Relaxed structures: I4/mmm MoSi2(001) on Fm-3m Cs2PbCl6(100)

5 cells of MoSi2(001) on 1 of Cs2PbCl6(100), with [2-10] along [011]; the film is strained by +2.6% and +2.6% in the plane and −0.4% along its normal. The learned potential PET-MAD placed the film on the substrate, for up to three pairs of terminations. DFT then relaxed up to 6 Å on each side of the interface, with the rest of the substrate held and the rest of the film rigid, and the same atoms of each slab alone.

The interface (24 Cl, 8 Cs, 15 Mo, 4 Pb and 30 Si atoms), relaxed in r2SCAN+rVV10:
81
Lattice="7.3373 0 0 0 7.3373 0 0 0 48" pbc="T T F"
Cl 3.666 3.662 7.154
Cs 3.661 7.33 7.458
Cl 1.885 1.861 9.735
Cl 5.452 1.857 9.733
Pb 3.671 3.663 9.718
Cl 1.885 5.463 9.733
Cl 5.454 5.464 9.729
Cs 0.005 3.665 12.326
Cl 3.673 3.666 12.258
Cs 3.672 7.333 12.393
Cl 7.335 7.334 12.428
Pb 0 0 14.972
Cl 1.799 1.799 14.972
Cl 5.538 1.799 14.972
Cl 1.799 5.538 14.972
Cl 5.538 5.538 14.972
Cl 0 0 17.516
Cs 3.669 0 17.566
Cs 0 3.669 17.566
Cl 3.669 3.669 17.616
Cl 1.87 1.87 20.16
Cl 5.468 1.87 20.16
Pb 3.669 3.669 20.16
Cl 1.87 5.468 20.16
Cl 5.468 5.468 20.16
Cl 0.037 0.03 22.681
Cl 3.655 3.673 22.709
Cs 7.332 3.69 22.734
Cs 3.65 0.011 22.795
Pb 7.301 0.022 25.205
Cl 5.453 1.877 25.313
Cl 5.391 5.576 25.381
Cl 1.767 5.478 25.456
Cl 1.824 1.808 25.595
Cs 7.126 3.714 27.492
Cl 6.852 0.188 28.621
Si 6.863 0.238 30.753
Si 2.46 1.704 30.819
Si 5.39 3.177 30.831
Si 0.99 4.65 30.848
Si 3.923 6.115 30.823
Mo 4.671 0.986 31.986
Mo 0.269 2.429 31.987
Mo 3.192 3.911 32.02
Mo 6.112 5.39 31.987
Mo 1.715 6.834 31.989
Si 6.859 0.242 33.29
Si 2.449 1.713 33.278
Si 5.393 3.166 33.28
Si 0.99 4.653 33.285
Si 3.934 6.109 33.279
Si 4.659 0.974 34.567
Si 0.255 2.44 34.567
Si 3.192 3.911 34.569
Si 6.126 5.381 34.568
Si 1.722 6.849 34.568
Mo 6.859 0.242 35.854
Mo 2.457 1.71 35.854
Mo 5.392 3.177 35.854
Mo 0.99 4.645 35.854
Mo 3.925 6.112 35.854
Si 4.658 0.976 37.119
Si 0.255 2.443 37.119
Si 3.19 3.911 37.119
Si 6.125 5.378 37.119
Si 1.723 6.846 37.119
Si 6.864 0.242 38.403
Si 2.461 1.71 38.403
Si 5.396 3.177 38.403
Si 0.994 4.645 38.403
Si 3.929 6.112 38.403
Mo 4.662 0.976 39.669
Mo 0.26 2.444 39.669
Mo 3.195 3.911 39.669
Mo 6.129 5.379 39.669
Mo 1.727 6.846 39.669
Si 6.865 0.241 40.868
Si 2.462 1.708 40.868
Si 5.397 3.176 40.868
Si 0.995 4.643 40.868
Si 3.93 6.111 40.868

The slab of Fm-3m Cs2PbCl6(100) alone (24 Cl, 8 Cs and 4 Pb atoms), relaxed in r2SCAN+rVV10:
36
Lattice="7.3373 0 0 0 7.3373 0 0 0 34.56" pbc="T T F"
Cl 3.666 3.662 6.862
Cs 3.661 7.33 7.166
Cl 1.885 1.861 9.442
Cl 5.452 1.857 9.44
Pb 3.671 3.663 9.425
Cl 1.885 5.463 9.44
Cl 5.454 5.464 9.437
Cs 0.005 3.665 12.034
Cl 3.673 3.666 11.966
Cs 3.672 7.333 12.1
Cl 7.335 7.334 12.136
Pb 0 0 14.68
Cl 1.799 1.799 14.68
Cl 5.538 1.799 14.68
Cl 1.799 5.538 14.68
Cl 5.538 5.538 14.68
Cl 0 0 17.224
Cs 3.669 0 17.274
Cs 0 3.669 17.274
Cl 3.669 3.669 17.324
Cl 1.87 1.87 19.868
Cl 5.468 1.87 19.868
Pb 3.669 3.669 19.868
Cl 1.87 5.468 19.868
Cl 5.468 5.468 19.868
Cs 0.001 3.67 22.447
Cl 3.669 3.669 22.415
Cs 3.67 0 22.509
Cl 7.334 0.002 22.57
Pb 7.336 0.003 25.123
Cl 1.791 1.806 25.086
Cl 5.547 1.809 25.089
Cl 1.788 5.533 25.086
Cl 5.545 5.536 25.091
Cs 0.003 3.671 27.359
Cl 0.004 0.003 27.689

The strained slab of I4/mmm MoSi2(001) alone (15 Mo and 30 Si atoms), relaxed in r2SCAN+rVV10:
45
Lattice="7.3373 0 0 0 7.3373 0 0 0 23.04" pbc="T T F"
Si 6.85 0.258 6.506
Si 2.447 1.726 6.506
Si 5.382 3.193 6.506
Si 0.98 4.66 6.506
Si 3.915 6.128 6.506
Mo 4.648 0.992 7.67
Mo 0.246 2.459 7.67
Mo 3.181 3.927 7.67
Mo 6.116 5.394 7.67
Mo 1.714 6.862 7.67
Si 6.85 0.258 8.957
Si 2.447 1.726 8.957
Si 5.382 3.193 8.957
Si 0.98 4.66 8.957
Si 3.915 6.128 8.957
Si 4.648 0.992 10.239
Si 0.246 2.459 10.239
Si 3.181 3.927 10.239
Si 6.116 5.394 10.239
Si 1.713 6.862 10.239
Mo 6.85 0.258 11.525
Mo 2.447 1.726 11.525
Mo 5.382 3.193 11.525
Mo 0.98 4.66 11.525
Mo 3.915 6.128 11.525
Si 4.648 0.992 12.79
Si 0.246 2.459 12.79
Si 3.18 3.926 12.79
Si 6.115 5.394 12.79
Si 1.713 6.861 12.79
Si 6.854 0.258 14.075
Si 2.451 1.726 14.075
Si 5.386 3.193 14.075
Si 0.984 4.66 14.075
Si 3.919 6.128 14.075
Mo 4.652 0.992 15.34
Mo 0.25 2.459 15.34
Mo 3.185 3.927 15.34
Mo 6.12 5.394 15.34
Mo 1.717 6.862 15.34
Si 6.855 0.257 16.539
Si 2.452 1.724 16.539
Si 5.387 3.192 16.539
Si 0.985 4.659 16.539
Si 3.92 6.127 16.539
